Relaxed surfaces of Ge2Te2Se (Cmc21)

Miller indices refer to the conventional cell with roughly a = 4.0 Å, b = 23.5 Å, c = 5.8 Å. A slab's termination, or an adsorbate's site, needn't be the most stable one. Unless it was free, the lattice is the bulk crystal's, which may come from another functional.

A (133) slab (40 Ge, 20 Se and 40 Te atoms), relaxed in r2SCAN+rVV10 with the first 30 atoms held:
100
Lattice="12.9401 0 0 -5.3443 11.9687 0 0 0 33.0434" pbc="T T F"
Ge 4.846 0.38 14.033
Se 6.987 6.622 14.093
Te -2.312 6.116 14.3
Se 2.39 1.244 14.427
Ge 4.531 7.416 14.615
Te 1.499 8.045 14.829
Te 11.689 1.338 14.966
Ge 8.942 2.053 15.324
Te 6.097 2.92 15.304
Ge -1.346 8.489 15.574
Ge 3.065 3.436 15.722
Se 5.206 9.679 15.781
Te -4.094 9.172 15.988
Se 0.609 4.301 16.116
Ge 2.749 10.473 16.303
Te -0.283 11.101 16.517
Te 9.908 4.395 16.655
Ge 7.161 5.11 17.013
Te 4.316 5.977 16.993
Ge -3.128 11.546 17.262
Ge 1.284 6.493 17.411
Se 8.768 0.767 17.47
Te 12.409 0.26 17.677
Se -1.173 7.357 17.805
Ge 6.312 1.561 17.992
Te 3.28 2.189 18.206
Te 8.127 7.452 18.344
Ge 5.379 8.167 18.702
Te 2.534 9.034 18.681
Ge 0.435 2.634 18.951
Ge 2.079 4.844 7.278
Te -0.619 5.537 7.614
Te 3.15 7.197 8.08
Te 8.136 2.272 8.526
Ge 10.773 1.611 8.625
Ge 0.348 7.958 8.786
Ge 4.806 3.278 9.118
Te -2.489 8.724 9.286
Se 2.374 3.863 9.569
Ge 4.356 10.227 9.627
Te 1.676 10.742 9.74
Te -1.311 4 9.863
Ge 8.762 4.632 10.033
Te 5.939 5.568 10.149
Ge -1.577 11.06 10.48
Ge 3.039 6.238 10.675
Se 10.402 0.417 10.819
Te -4.171 11.903 10.879
Ge 7.89 1.212 11.115
Se 0.619 7.076 11.098
Te 5.098 1.914 11.456
Te -3.114 7.09 11.462
Te 4.226 8.683 11.882
Ge 7.195 7.923 11.987
Ge 2.083 2.302 12.198
Se 8.651 3.483 12.244
Ge 1.351 9.378 12.237
Te -0.583 2.984 12.713
Ge 6.195 4.334 12.748
Se -1.156 10.111 12.718
Te 3.29 4.946 13.24
Te 8.128 10.303 13.186
Ge 5.333 10.996 13.63
Te 2.483 11.797 13.648
Ge 0.429 5.439 13.895
Ge -0.49 9.576 18.857
Se 6.974 3.82 19.162
Te 10.615 3.135 19.54
Se -2.91 10.434 19.533
Ge 4.507 4.69 19.668
Te 6.341 10.532 19.878
Te 1.496 5.271 20.058
Ge 3.673 11.241 20.378
Te 6.22 0.16 20.552
Ge -1.479 5.562 20.631
Ge 3.138 0.649 20.748
Se 5.152 7.001 20.914
Te 8.791 6.316 21.145
Se 0.748 1.538 21.188
Ge 2.82 7.925 21.529
Te -0.398 8.469 21.554
Te 9.929 1.545 21.762
Ge 7.24 2.412 21.919
Te 4.352 3.317 22.204
Ge 1.467 3.755 22.349
Se 3.624 10.083 22.539
Se -1.164 4.704 22.963
Te 7.977 9.183 23.002
Ge -2.305 9.295 23.235
Ge 0.947 11.129 23.173
Te 7.983 4.986 23.389
Te -1.945 11.834 23.49
Ge -0.135 6.788 23.577
Ge 5.296 5.607 23.707
Te 2.416 6.672 24.002
Se 7.124 1.358 24.217
Ge 4.899 2.42 24.851
Te 7.447 7.532 25.004
Se -1.544 7.984 25.092
Se 5.6 4.509 25.877
